Relaxed structures from a DFT study of the recoil ejection of Br from the surface of initially bare Si(100), with buckled dimers (p(2×2)), then modified (added HBr: 0.8 per nm²)

They can include metastable forms, forms that only their symmetry keeps from distorting, and reference structures, such as a clean host or a free molecule. Many lattices were held, and may come from another functional. Learned potentials proposed many of the starting structures, and made any amorphous part.

A slab (1 Br, 17 H and 56 Si atoms), relaxed in r2SCAN with the first 32 atoms held:
74
Lattice="10.8715 0 0 0 10.8715 0 0 0 25" pbc="T T F"
H 0.814 0.797 2.007
H 6.227 0.815 2
H 1.92 1.904 2.007
H 7.338 1.927 2
H 3.515 3.532 2.007
H 8.969 3.509 2
H 4.622 4.638 2.007
H 10.08 4.62 2
H 6.25 6.233 2.007
H 0.791 6.251 2
H 7.356 7.339 2.007
H 1.903 7.362 2
H 3.533 8.945 2
H 8.951 8.968 2.007
H 4.644 10.056 2
H 10.057 10.074 2.007
Si 0 0 2.929
Si 5.436 0 2.929
Si 2.718 2.718 2.929
Si 8.154 2.718 2.929
Si 0 5.436 2.929
Si 5.436 5.436 2.929
Si 2.718 8.154 2.929
Si 8.154 8.154 2.929
Si 4.077 1.359 4.287
Si 9.513 1.359 4.287
Si 1.359 4.077 4.287
Si 6.795 4.077 4.287
Si 4.077 6.795 4.287
Si 9.513 6.795 4.287
Si 1.359 9.513 4.287
Si 6.795 9.513 4.287
Si 8.143 0.009 5.645
Si 5.474 2.675 5.645
Si 10.828 2.762 5.638
Si 2.708 5.446 5.644
Si 8.162 5.428 5.648
Si 0.042 8.115 5.645
Si 5.39 8.199 5.642
Si 2.737 10.853 5.641
Si 1.343 1.376 6.885
Si 4.09 4.055 6.913
Si 6.769 6.82 6.907
Si 9.534 9.498 6.915
Si 6.808 1.334 7.094
Si 9.495 4.095 7.096
Si 1.384 6.781 7.094
Si 4.063 9.527 7.107
Si 2.73 2.686 8.22
Si 5.436 5.434 8.238
Si 8.154 8.153 8.24
Si 0.033 10.861 8.218
Si 5.441 -0.001 8.516
Si 8.143 2.72 8.493
Si 10.87 5.446 8.494
Si 2.719 8.149 8.515
Si 9.615 1.307 9.719
Si 4.045 1.485 9.749
Si 1.41 3.974 9.721
Si 1.236 9.547 9.747
Si 6.649 4.073 9.766
Si 4.233 6.798 9.778
Si 9.518 6.941 9.769
Si 6.789 9.356 9.781
Si 3.48 4.719 10.496
Si 7.46 6.131 10.502
Si 8.869 10.109 10.498
Si 2.258 0.462 10.898
Si 0.554 2.162 10.966
Si 5.008 3.118 11.199
Si 5.887 7.699 11.23
Si 10.473 8.585 11.197
H 0.178 2.538 12.356
Br 2.84 10.748 12.989
